Relaxed point defects in SnO2 (P42/mnm)

Each is one defect in a periodic cell, named by the atoms that it adds and removes. Nearby atoms may have rearranged, and its site needn't be the most stable one. Unless it was free, the lattice is the bulk crystal's, which may come from another functional.

Se in place of one Sn atom (O48SeSn23, charge +2), loosely relaxed in r2SCAN:
72
Lattice="9.52 0 0 0 9.52 0 0 0 9.6024" pbc="T T T"
O 8.209 8.203 0
O 8.659 0.859 1.397
O 0.862 8.663 1.396
O 3.814 0.913 1.593
Sn 2.366 2.365 1.614
Sn 7.119 2.402 1.578
O 0.917 3.816 1.592
O 5.676 3.848 1.593
O 3.845 5.672 1.593
O 8.605 5.704 1.592
Sn 2.402 7.119 1.577
Sn 7.155 7.154 1.615
O 5.708 8.608 1.592
Sn 0 0.002 3.19
Sn 4.761 -0.001 3.197
O 1.433 1.436 3.19
O 6.271 1.418 3.172
O 8.105 3.248 3.172
O 3.3 3.296 3.197
Sn 0.001 4.76 3.196
Sn 4.761 4.761 3.207
O 6.221 6.224 3.198
O 1.418 6.271 3.172
O 3.252 8.101 3.171
O 8.088 8.086 3.19
O 3.849 0.936 4.8
O 8.602 0.915 4.801
Sn 2.382 2.381 4.799
Sn 7.152 2.369 4.8
O 5.697 3.825 4.799
O 0.939 3.85 4.799
O 3.825 5.694 4.8
O 8.583 5.67 4.799
Sn 7.14 7.139 4.799
Sn 2.371 7.15 4.799
O 0.92 8.604 4.798
O 5.673 8.584 4.8
Sn 4.761 0 6.404
O 1.434 1.435 6.409
O 6.269 1.42 6.428
O 8.104 3.249 6.428
O 3.3 3.296 6.401
Sn 0.001 4.76 6.403
Sn 4.762 4.759 6.392
O 6.222 6.224 6.401
O 1.417 6.273 6.427
O 3.251 8.102 6.427
O 8.088 8.084 6.409
Sn 0.003 9.518 6.41
O 3.814 0.913 8.007
Sn 2.365 2.365 7.984
Sn 7.12 2.402 8.023
O 0.917 3.817 8.007
O 5.676 3.848 8.007
O 3.846 5.672 8.006
O 8.606 5.704 8.007
Sn 2.403 7.118 8.022
Sn 7.155 7.155 7.984
O 5.709 8.608 8.007
O 8.659 0.858 8.204
O 0.863 8.66 8.202
Se 0 0 9.6
Sn 4.761 0 9.6
O 1.313 1.317 9.6
O 6.199 1.47 9.601
O 3.254 3.25 9.6
O 8.054 3.318 9.601
Sn 0.001 4.76 9.601
Sn 4.761 4.76 9.601
O 1.467 6.203 9.601
O 6.268 6.27 9.601
O 3.322 8.05 9.601

Se in place of one Sn atom (O48SeSn23), relaxed in r2SCAN:
72
Lattice="9.52 0 0 0 9.52 0 0 0 9.6024" pbc="T T T"
Se 0.005 -0.001 0.003
O 1.44 1.433 0.005
O 6.215 1.455 0.006
O 3.304 3.293 0.006
O 8.066 3.306 0.006
Sn 0.006 4.754 0.007
Sn 4.765 4.755 0.008
O 1.463 6.207 0.005
O 6.226 6.216 0.006
O 3.315 8.057 0.005
O 8.086 8.078 0.005
Sn 4.767 9.515 0.007
O 3.837 0.917 1.606
O 8.613 0.91 1.592
Sn 2.379 2.368 1.606
Sn 7.149 2.373 1.601
O 0.928 3.828 1.607
O 5.691 3.829 1.607
O 3.839 5.681 1.608
O 8.603 5.683 1.606
Sn 2.383 7.139 1.599
Sn 7.152 7.142 1.605
O 0.917 8.606 1.584
O 5.693 8.593 1.608
O 1.462 1.449 3.21
O 6.226 1.448 3.205
O 3.309 3.299 3.204
O 8.073 3.295 3.205
Sn 0.005 4.756 3.208
Sn 4.767 4.754 3.207
O 1.452 6.223 3.203
O 6.222 6.213 3.204
O 3.299 8.068 3.204
O 8.073 8.059 3.209
Sn 0.006 9.516 3.208
Sn 4.765 9.516 3.208
O 3.845 0.924 4.809
O 8.6 0.92 4.807
Sn 2.388 2.376 4.808
Sn 7.148 2.373 4.808
O 0.937 3.836 4.806
O 5.692 3.83 4.808
O 3.839 5.681 4.807
O 8.596 5.676 4.809
Sn 2.385 7.136 4.808
Sn 7.145 7.134 4.808
O 0.931 8.59 4.808
O 5.686 8.585 4.806
O 6.23 1.443 6.411
O 1.457 1.452 6.405
O 3.309 3.299 6.411
O 8.078 3.291 6.411
Sn 0.007 4.754 6.406
Sn 4.766 4.755 6.407
O 1.454 6.219 6.41
O 6.221 6.213 6.411
O 3.303 8.066 6.41
O 8.069 8.064 6.405
Sn 0.005 9.517 6.407
Sn 4.767 9.514 6.406
O 3.839 0.917 8.008
O 8.613 0.91 8.027
Sn 2.379 2.368 8.007
Sn 7.148 2.374 8.014
O 0.93 3.829 8.008
O 5.69 3.83 8.007
O 3.839 5.68 8.008
O 8.603 5.681 8.007
Sn 2.383 7.138 8.013
Sn 7.153 7.142 8.008
O 0.918 8.605 8.026
O 5.691 8.591 8.008

Se in place of one Sn atom (O96SeSn47, charge +1, atomic moments summing to 0.9 μB), relaxed in r2SCAN:
144
Lattice="-9.52 -9.52 0 9.52 -9.52 0 0 -9.52 9.6024" pbc="T T T"
O -1.457 -15.73 0
Sn 0.002 -14.274 0
O -3.305 -12.825 0
O 1.458 -12.827 0
O -6.21 -10.977 0
O -1.456 -10.976 0
O 3.308 -10.979 0
Sn -4.755 -9.518 0
Sn 0 -9.52 0
Sn 4.754 -9.521 0
O -8.137 -8.136 0
O -3.308 -8.061 0
O 1.456 -8.064 0
O 6.21 -8.062 0
O -6.244 -6.244 0
O -1.459 -6.213 0
O 3.305 -6.215 0
Sn -4.76 -4.76 0
Sn -0.002 -4.765 0
Sn 4.76 -4.76 0
O -3.276 -3.276 0
O 1.457 -3.309 0
O -1.383 -1.384 0
Se 0 0 0
O -0.89 -18.151 1.497
O -8.63 -10.409 1.498
Sn 2.371 -16.669 1.609
Sn -2.391 -16.649 1.587
O -3.837 -15.203 1.601
O 0.921 -15.22 1.594
O -5.683 -13.357 1.602
O -0.924 -13.359 1.603
O 3.838 -13.358 1.595
Sn -7.129 -11.91 1.587
Sn -2.38 -11.9 1.6
Sn 2.378 -11.898 1.601
Sn 7.149 -11.891 1.61
O -3.839 -10.443 1.603
O 0.924 -10.444 1.604
O 5.701 -10.44 1.594
O -5.701 -8.6 1.594
O -0.924 -8.596 1.604
O 3.839 -8.597 1.603
Sn -2.378 -7.142 1.601
Sn 2.38 -7.14 1.6
O -3.837 -5.682 1.595
O 0.924 -5.681 1.603
O -0.921 -3.82 1.594
O -1.445 -20.485 3.195
Sn 0 -19.04 3.192
O -3.275 -17.606 3.183
O 1.444 -17.595 3.195
O -1.434 -15.765 3.183
O -6.214 -15.735 3.199
O 3.3 -15.74 3.201
Sn -4.76 -14.28 3.202
Sn 0.005 -14.282 3.2
Sn 4.76 -14.28 3.201
O -8.087 -12.795 3.183
O -3.306 -12.825 3.199
O 1.458 -12.826 3.203
O 6.219 -12.82 3.201
O -6.245 -10.954 3.183
O -1.454 -10.975 3.203
O 3.306 -10.978 3.203
Sn -4.762 -9.515 3.2
Sn 0 -9.52 3.205
Sn 4.762 -9.525 3.2
O -3.306 -8.062 3.203
O 1.454 -8.065 3.203
O -1.458 -6.214 3.203
Sn -0.005 -4.758 3.2
Sn -2.381 -21.42 4.806
O 0.924 -19.963 4.786
O -0.924 -18.116 4.786
O 3.837 -18.113 4.804
Sn -2.378 -16.662 4.797
Sn 2.38 -16.659 4.805
O -8.593 -15.202 4.799
O -3.833 -15.207 4.799
O 0.927 -15.202 4.804
O 5.687 -15.207 4.804
O -5.687 -13.353 4.799
O -0.927 -13.358 4.799
O 3.833 -13.353 4.804
O 8.593 -13.358 4.804
Sn -7.142 -11.898 4.797
Sn -2.381 -11.9 4.797
Sn 2.378 -11.898 4.806
O -3.838 -10.446 4.799
O 0.924 -10.443 4.817
O 5.682 -10.447 4.804
O -0.924 -8.596 4.817
O 3.838 -8.593 4.799
Sn -2.378 -7.142 4.806
Sn 2.38 -7.139 4.797
Sn 0.005 -23.802 6.403
O 1.458 -22.346 6.399
O -1.455 -20.495 6.4
O 3.306 -20.498 6.399
Sn -4.762 -19.035 6.403
Sn 0 -19.04 6.397
Sn 4.762 -19.045 6.403
O -3.306 -17.582 6.399
O 1.454 -17.585 6.4
O 6.245 -17.606 6.419
O 8.087 -15.765 6.419
O -6.219 -15.739 6.402
O -1.458 -15.734 6.399
O 3.305 -15.735 6.403
Sn -4.76 -14.28 6.402
Sn -0.005 -14.277 6.403
Sn 4.76 -14.28 6.401
O -3.301 -12.82 6.402
O 1.434 -12.795 6.419
O 6.214 -12.825 6.403
O -1.445 -10.965 6.408
O 3.275 -10.953 6.419
Sn 0 -9.52 6.41
O 1.444 -8.075 6.408
O 0.921 -24.74 8.009
O -0.924 -22.879 8
O 3.837 -22.877 8.008
Sn -2.38 -21.42 8.003
Sn 2.378 -21.418 8.002
O -3.839 -19.963 8
O 0.924 -19.964 7.999
O 5.701 -19.96 8.009
O -5.701 -18.119 8.009
O -0.924 -18.116 7.999
O 3.839 -18.117 8
Sn -7.149 -16.669 7.993
Sn -2.378 -16.661 8.002
Sn 2.38 -16.66 8.003
Sn 7.129 -16.649 8.016
O -3.838 -15.202 8.008
O 0.924 -15.201 8
O 5.683 -15.203 8.001
O 3.837 -13.357 8.001
O -0.921 -13.339 8.009
Sn -2.371 -11.891 7.993
Sn 2.391 -11.91 8.016
O 8.63 -18.151 8.106
O 0.89 -10.409 8.105

Se in place of one Sn atom (O48SeSn23, charge +2), loosely relaxed in HSE06:
72
Lattice="9.52 0 0 0 9.52 0 0 0 9.6024" pbc="T T T"
Se 0 0 0
Sn 4.761 0 -0.001
O 8.666 0.854 1.387
O 0.856 8.668 1.386
O 3.814 0.911 1.591
Sn 2.368 2.367 1.619
Sn 7.116 2.405 1.576
O 0.914 3.816 1.591
O 5.673 3.851 1.59
O 3.849 5.67 1.59
O 8.608 5.704 1.592
Sn 2.405 7.116 1.575
Sn 7.155 7.153 1.617
O 5.708 8.609 1.591
Sn 0 0 3.189
Sn 4.761 0.001 3.192
O 1.433 1.436 3.189
O 6.271 1.424 3.171
O 8.099 3.248 3.171
O 3.297 3.295 3.201
Sn 0.001 4.76 3.193
Sn 4.761 4.76 3.204
O 6.224 6.226 3.2
O 1.424 6.271 3.171
O 3.252 8.095 3.171
O 8.087 8.085 3.189
O 3.849 0.93 4.799
O 8.603 0.915 4.8
Sn 2.383 2.381 4.8
Sn 7.148 2.373 4.8
O 5.693 3.83 4.8
O 0.933 3.851 4.8
O 3.83 5.69 4.799
O 8.589 5.669 4.8
Sn 2.374 7.147 4.8
Sn 7.14 7.139 4.8
O 0.919 8.604 4.799
O 5.672 8.59 4.799
Sn 4.761 0.001 6.406
O 1.434 1.435 6.411
O 6.271 1.425 6.429
O 8.099 3.249 6.429
O 3.298 3.294 6.399
Sn 0.001 4.76 6.407
Sn 4.761 4.759 6.395
O 6.224 6.225 6.399
O 1.422 6.272 6.428
O 3.251 8.096 6.428
O 8.088 8.085 6.411
Sn 0.002 9.519 6.41
O 3.814 0.91 8.008
Sn 2.368 2.367 7.981
Sn 7.116 2.404 8.024
O 0.914 3.816 8.008
O 5.673 3.851 8.009
O 3.849 5.67 8.008
O 8.607 5.705 8.008
Sn 2.405 7.115 8.024
Sn 7.153 7.153 7.981
O 5.707 8.609 8.008
O 8.667 0.851 8.215
O 0.855 8.668 8.213
O 1.307 1.309 9.601
O 6.201 1.473 9.601
O 3.246 3.243 9.601
O 8.051 3.317 9.601
Sn 0.001 4.76 9.6
Sn 4.761 4.76 9.601
O 1.471 6.203 9.601
O 6.275 6.277 9.601
O 3.321 8.047 9.6
O 8.215 8.211 9.6

Se in place of one Sn atom (O48SeSn23, charge +1, atomic moments summing to 0.9 μB), relaxed in HSE06:
72
Lattice="9.52 0 0 0 9.52 0 0 0 9.6024" pbc="T T T"
O 8.637 0.883 1.492
O 0.885 8.637 1.49
O 3.826 0.917 1.595
Sn 2.371 2.37 1.607
Sn 7.132 2.39 1.585
O 0.919 3.827 1.595
O 5.679 3.843 1.595
O 3.842 5.677 1.595
O 8.603 5.694 1.595
Sn 2.39 7.131 1.584
Sn 7.151 7.15 1.607
O 5.696 8.604 1.595
Sn 0.001 0 3.194
Sn 4.761 0 3.196
O 1.447 1.447 3.197
O 6.25 1.437 3.185
O 3.3 3.298 3.197
O 8.086 3.27 3.185
Sn 0.001 4.76 3.196
Sn 4.761 4.76 3.201
O 6.221 6.222 3.197
O 1.436 6.25 3.184
O 3.272 8.084 3.184
O 8.075 8.073 3.197
O 3.849 0.931 4.8
O 8.601 0.919 4.799
Sn 2.383 2.382 4.8
Sn 7.145 2.376 4.8
O 0.933 3.849 4.799
O 5.689 3.833 4.8
O 3.833 5.687 4.8
O 8.589 5.671 4.8
Sn 2.377 7.144 4.799
Sn 7.139 7.138 4.8
O 0.921 8.601 4.8
O 5.673 8.589 4.799
Sn 0.001 0 6.405
Sn 4.761 0 6.403
O 1.446 1.447 6.403
O 6.25 1.436 6.415
O 3.3 3.298 6.402
O 8.086 3.27 6.415
Sn 0.001 4.76 6.403
Sn 4.761 4.76 6.398
O 1.436 6.25 6.415
O 6.221 6.222 6.402
O 3.273 8.083 6.415
O 8.075 8.073 6.403
O 3.826 0.916 8.004
Sn 2.371 2.37 7.992
Sn 7.131 2.389 8.015
O 0.919 3.827 8.004
O 5.68 3.843 8.004
O 3.842 5.677 8.004
O 8.603 5.694 8.004
Sn 2.391 7.131 8.014
Sn 7.151 7.15 7.992
O 5.696 8.604 8.004
O 8.637 0.882 8.11
O 0.885 8.637 8.107
Se 0.001 0 9.601
Sn 4.761 0 9.601
O 1.38 1.38 9.601
O 6.209 1.465 9.601
O 3.274 3.272 9.601
O 8.057 3.311 9.601
Sn 0.001 4.76 9.601
Sn 4.761 4.76 9.601
O 1.465 6.209 9.601
O 6.248 6.248 9.601
O 3.313 8.055 9.601
O 8.142 8.14 9.601

Se in place of one Sn atom (O48SeSn23), loosely relaxed in HSE06:
72
Lattice="9.52 0 0 0 9.52 0 0 0 9.6024" pbc="T T T"
O 1.441 1.432 0.005
O 6.22 1.456 0.007
O 3.302 3.291 0.007
O 8.065 3.301 0.007
Sn 0.005 4.756 0.006
Sn 4.765 4.756 0.005
O 1.466 6.21 0.006
O 6.228 6.218 0.007
O 3.311 8.055 0.006
O 8.087 8.078 0.005
Se 0.008 9.515 0.006
Sn 4.766 9.515 0.005
O 3.839 0.916 1.605
O 8.615 0.908 1.586
Sn 2.381 2.371 1.608
Sn 7.147 2.374 1.606
O 0.925 3.829 1.605
O 5.688 3.832 1.605
O 3.841 5.679 1.606
O 8.605 5.681 1.605
Sn 2.384 7.137 1.605
Sn 7.15 7.14 1.607
O 0.916 8.607 1.581
O 5.691 8.596 1.605
O 6.228 1.448 3.206
O 1.463 1.451 3.209
O 3.308 3.297 3.205
O 8.073 3.293 3.206
Sn 0.005 4.756 3.205
Sn 4.766 4.756 3.205
O 1.454 6.222 3.205
O 6.223 6.214 3.205
O 3.3 8.066 3.205
O 8.07 8.058 3.208
Sn 0.006 9.514 3.201
Sn 4.765 9.515 3.205
O 3.847 0.921 4.808
O 8.604 0.917 4.806
Sn 2.388 2.378 4.806
Sn 7.145 2.375 4.806
O 0.931 3.838 4.807
O 5.688 3.833 4.808
O 3.842 5.678 4.807
O 8.6 5.674 4.808
Sn 2.384 7.136 4.806
Sn 7.143 7.133 4.806
O 0.926 8.595 4.807
O 5.684 8.59 4.807
O 6.232 1.445 6.409
O 1.461 1.454 6.406
O 3.307 3.297 6.409
O 8.076 3.289 6.409
Sn 0.006 4.756 6.41
Sn 4.765 4.756 6.411
O 1.457 6.221 6.409
O 6.223 6.215 6.409
O 3.3 8.064 6.409
O 8.067 8.06 6.406
Sn 0.005 9.515 6.41
Sn 4.766 9.515 6.41
O 3.839 0.916 8.009
O 8.617 0.906 8.033
Sn 2.382 2.371 8.007
Sn 7.147 2.375 8.011
O 0.927 3.83 8.01
O 5.689 3.831 8.008
O 3.84 5.679 8.008
O 8.605 5.681 8.009
Sn 2.384 7.137 8.011
Sn 7.15 7.139 8.008
O 0.915 8.608 8.031
O 5.691 8.594 8.009
